Relaxed structures: Im-3m Na(110) on P-3m1 PtTe2(0001)

6 cells of Na(110) on 5 of PtTe2(0001), with [1-1-1] along [1-100]; the film is strained by −1.4% and −3.4% in the plane and +1.9% along its normal. The learned potential PET-MAD placed the film on the substrate, for up to three pairs of terminations. DFT then relaxed up to 6 Å on each side of the interface, with the rest of the substrate held and the rest of the film rigid, and the same atoms of each slab alone.

The interface (Na24Pt15Te30), relaxed in r2SCAN+rVV10:
69
Lattice="0 7.0017 0 -10.1061 -3.5008 0 0 0 38.4" pbc="T T F"
Te -8.089 -2.338 6.835
Te -6.068 1.163 6.835
Te -2.026 1.163 6.835
Te -4.047 4.663 6.835
Te -0.004 4.663 6.835
Pt -8.088 -0.005 8.217
Pt -4.046 -0.005 8.217
Pt -6.067 3.496 8.217
Pt -2.025 3.496 8.217
Pt -0.003 6.997 8.217
Te -6.068 -1.171 9.576
Te -8.089 2.33 9.576
Te -4.047 2.33 9.576
Te -0.004 2.33 9.576
Te -2.026 5.831 9.576
Te -8.085 -2.334 12.225
Te -6.064 1.167 12.225
Te -2.021 1.167 12.225
Te -4.042 4.668 12.225
Te 0 4.668 12.225
Pt -8.085 0 13.588
Pt -4.042 0 13.588
Pt 0 0 13.588
Pt -6.064 3.501 13.588
Pt -2.021 3.501 13.588
Te -6.064 -1.167 14.951
Te -8.085 2.334 14.951
Te -4.042 2.334 14.951
Te 0 2.334 14.951
Te -2.021 5.835 14.951
Te -8.085 -2.349 17.5
Te -6.079 1.168 17.495
Te -2.03 1.151 17.501
Te -4.034 4.671 17.493
Te -0.002 4.679 17.49
Pt -8.086 0.002 18.847
Pt -2.028 3.503 18.843
Pt -4.04 -0.009 18.865
Pt -0.004 0 18.869
Pt -6.075 3.494 18.86
Te -0.005 2.373 20.229
Te -6.052 -1.168 20.262
Te -8.126 2.319 20.345
Te -4.069 2.341 20.256
Te -1.988 5.814 20.346
Na -3.809 0.109 22.439
Na -6.394 3.651 22.515
Na -10.094 -2.877 22.633
Na -0.04 4.427 22.609
Na -7.12 0.226 22.742
Na -3.055 3.682 22.762
Na -8.486 -1.228 25.632
Na -1.781 -0.039 25.584
Na -5.04 1.59 25.585
Na -8.458 2.314 25.612
Na -5.049 5.078 25.605
Na -1.641 3.475 25.818
Na -3.409 -1.035 28.659
Na -6.778 0.132 28.659
Na -0.04 1.299 28.659
Na -3.409 2.466 28.659
Na -6.778 3.633 28.659
Na -0.04 4.8 28.659
Na -8.462 -1.032 31.607
Na -1.725 0.134 31.607
Na -5.094 1.301 31.607
Na -8.462 2.468 31.607
Na -1.725 3.635 31.607
Na -5.094 4.802 31.607

The strained slab of Im-3m Na(110) alone (Na24), relaxed in r2SCAN+rVV10:
24
Lattice="0 7.0017 0 -10.1061 -3.5008 0 0 0 22.4" pbc="T T F"
Na -3.425 -0.999 6.766
Na -6.794 0.168 6.766
Na -0.057 1.335 6.766
Na -3.425 2.502 6.766
Na -6.794 3.669 6.766
Na -0.057 4.836 6.766
Na -8.479 -0.999 9.711
Na -1.742 0.167 9.711
Na -5.111 1.335 9.711
Na -8.479 2.501 9.711
Na -1.742 3.668 9.711
Na -5.111 4.835 9.711
Na -3.423 -1.005 12.685
Na -6.791 0.162 12.685
Na -0.054 1.329 12.685
Na -3.423 2.496 12.685
Na -6.791 3.663 12.685
Na -0.054 4.83 12.685
Na -8.476 -1.003 15.634
Na -1.739 0.164 15.634
Na -5.107 1.331 15.634
Na -8.476 2.498 15.634
Na -1.739 3.665 15.634
Na -5.107 4.832 15.634
